Relaxed surfaces of SiSr2 (Fm-3m)

Miller indices refer to the conventional cell with roughly a = 7.6 Å. A slab's termination, or an adsorbate's site, needn't be the most stable one. Unless it was free, the lattice is the bulk crystal's, which may come from another functional.

A (111) slab (4 Si and 8 Sr atoms), relaxed in r2SCAN+rVV10:
12
Lattice="5.3742 0 0 -2.6871 4.6542 0 0 0 30.7581" pbc="T T F"
Sr 2.687 1.551 7.668
Si 0 0 8.786
Sr 0 3.103 9.9
Sr 0 0 12.086
Si 0 3.103 13.188
Sr 2.687 1.551 14.283
Sr 0 3.103 16.475
Si 2.687 1.551 17.57
Sr 0 0 18.673
Sr 2.687 1.551 20.859
Si 0 0 21.972
Sr 0 3.103 23.09

A (221) slab (10 Si and 20 Sr atoms), relaxed in r2SCAN+rVV10:
30
Lattice="5.3742 0 0 0 16.1227 0 0 0 28.0672" pbc="T T F"
Sr 2.687 2.116 7.673
Si 0 0.31 8.406
Sr 2.687 14.718 8.81
Sr 0 6.392 8.981
Si 2.687 4.641 9.645
Sr 2.687 10.615 10.238
Sr 0 2.826 10.279
Si 0 8.961 10.97
Sr 0 15.285 11.396
Sr 2.687 7.155 11.607
Si 2.687 13.4 11.959
Sr 0 11.677 12.745
Sr 2.687 3.582 12.779
Si 0 1.797 13.378
Sr 2.687 16.099 13.945
Sr 0 8.085 14.122
Si 2.687 6.265 14.689
Sr 0 4.479 15.288
Sr 2.687 12.507 15.323
Si 0 10.784 16.108
Sr 0 0.906 16.461
Sr 2.687 8.899 16.671
Si 2.687 15.223 17.097
Sr 2.687 5.235 17.788
Sr 0 13.569 17.829
Si 0 3.42 18.422
Sr 2.687 1.669 19.086
Sr 0 9.466 19.257
Si 2.687 7.751 19.661
Sr 0 5.945 20.394

A (331) slab (9 Si and 18 Sr atoms), relaxed in r2SCAN+rVV10:
27
Lattice="5.3742 0 0 2.6871 11.7128 0 0 0 30.2208" pbc="T T F"
Sr 2.687 2.087 7.736
Si 5.374 0.234 8.281
Sr 5.374 10.207 8.507
Sr 5.374 6.04 9.417
Si 2.687 4.344 9.974
Sr 5.374 2.474 10.451
Sr 2.687 10.505 11.152
Si 5.374 8.619 11.458
Sr 2.687 6.798 12.005
Sr 2.687 3.098 13
Si 5.374 1.238 13.458
Sr 5.374 11.106 13.772
Sr 5.374 7.385 14.601
Si 2.687 5.548 15.11
Sr 5.374 3.711 15.62
Sr 2.687 11.704 16.448
Si 5.374 9.859 16.763
Sr 2.687 7.999 17.221
Sr 2.687 4.298 18.216
Si 5.374 2.477 18.763
Sr 2.687 0.591 19.069
Sr 5.374 8.623 19.77
Si 2.687 6.752 20.247
Sr 5.374 5.057 20.803
Sr 5.374 0.89 21.714
Si 5.374 10.862 21.94
Sr 2.687 9.009 22.485

A (110) slab (12 Si and 24 Sr atoms), relaxed in r2SCAN+rVV10:
36
Lattice="5.3742 0 0 0 15.2006 0 0 0 31.5227" pbc="T T F"
Sr 2.687 5.731 7.779
Sr 2.687 9.47 7.779
Si 0 7.6 7.916
Sr 0 2.095 10.325
Sr 0 13.105 10.325
Si 2.687 3.855 10.449
Si 2.687 11.345 10.449
Sr 0 5.771 10.481
Sr 0 9.429 10.481
Si 0 0 12.918
Sr 2.687 1.902 13.023
Sr 2.687 13.299 13.023
Sr 2.687 5.707 13.121
Sr 2.687 9.494 13.121
Si 0 7.6 13.174
Sr 0 1.886 15.761
Si 2.687 3.732 15.761
Sr 0 5.674 15.761
Sr 0 9.527 15.761
Si 2.687 11.468 15.761
Sr 0 13.315 15.761
Si 0 7.6 18.349
Sr 2.687 5.707 18.402
Sr 2.687 9.494 18.402
Sr 2.687 1.902 18.5
Sr 2.687 13.299 18.5
Si 0 0 18.604
Sr 0 5.771 21.042
Sr 0 9.429 21.042
Si 2.687 3.855 21.073
Si 2.687 11.345 21.073
Sr 0 2.095 21.197
Sr 0 13.105 21.197
Si 0 7.6 23.606
Sr 2.687 5.731 23.744
Sr 2.687 9.47 23.744

A (110) slab (6 Si and 12 Sr atoms), relaxed in r2SCAN+rVV10:
18
Lattice="5.3742 0 0 0 7.6003 0 0 0 28.8356" pbc="T T F"
Sr 2.687 1.78 7.739
Sr 2.687 5.82 7.739
Si 0 0 7.877
Si 2.687 3.8 10.308
Sr 0 1.9 10.407
Sr 0 5.701 10.407
Si 0 0 13.118
Sr 2.687 1.895 13.065
Sr 2.687 5.705 13.065
Si 2.687 3.8 15.717
Sr 0 1.905 15.771
Sr 0 5.695 15.771
Sr 2.687 1.901 18.428
Sr 2.687 5.7 18.428
Si 0 0 18.527
Si 2.687 3.8 20.959
Sr 0 2.02 21.096
Sr 0 5.58 21.096
